Relaxed structures: R-3m Bi2GeTe4(0001) on R-3m GeSb2Te4(0001)

1 cell of Bi2GeTe4(0001) on 1 of GeSb2Te4(0001), with [2-1-10] along [1-210]; the film is strained by −1.7% and −1.7% in the plane and +2.3% along its normal. The learned potential PET-MAD placed the film on the substrate, for up to three pairs of terminations. DFT then relaxed up to 6 Å on each side of the interface, with the rest of the substrate held and the rest of the film rigid, and the same atoms of each slab alone.

The interface (4 Bi, 4 Ge, 4 Sb and 16 Te atoms), relaxed in r2SCAN+rVV10:
28
Lattice="4.2598 0 0 -2.1299 3.6891 0 0 0 67.2" pbc="T T F"
Te 0.002 2.46 7.031
Sb 2.136 1.232 8.73
Te 0.001 0.002 10.741
Ge 0 2.459 12.397
Te 2.13 1.23 14.086
Sb 0 0 16.095
Te 0 2.459 17.795
Te 2.13 1.23 20.75
Sb 0 0 22.45
Te 0 2.459 24.458
Ge 2.13 1.23 26.147
Te -2.119 3.683 27.829
Sb -0.018 2.469 29.83
Te 2.14 1.223 31.54
Te 4.244 0.006 34.589
Bi -0.003 2.457 36.373
Te 2.117 1.232 38.496
Ge 2.128 3.682 40.172
Te -0.003 2.455 41.842
Bi 2.127 1.227 43.971
Te 2.127 3.687 45.752
Te -0.003 2.448 49.002
Bi 2.127 1.219 50.783
Te 2.127 3.68 52.912
Ge -0.002 2.452 54.582
Te 2.127 1.224 56.243
Bi 2.129 3.687 58.383
Te -0.003 2.455 60.161

The strained slab of R-3m Bi2GeTe4(0001) alone (4 Bi, 2 Ge and 8 Te atoms), relaxed in r2SCAN+rVV10:
14
Lattice="4.2598 0 0 -2.1299 3.6891 0 0 0 40.32" pbc="T T F"
Te 4.232 0.006 7.376
Bi -0.01 2.455 9.151
Te 2.103 1.235 11.276
Ge 2.117 3.683 12.956
Te -0.014 2.457 14.627
Bi 2.116 1.229 16.755
Te 2.116 3.689 18.536
Te -0.014 2.45 21.786
Bi 2.116 1.221 23.568
Te 2.116 3.682 25.697
Ge -0.013 2.454 27.367
Te 2.115 1.226 29.028
Bi 4.248 0 31.167
Te -0.014 2.457 32.946
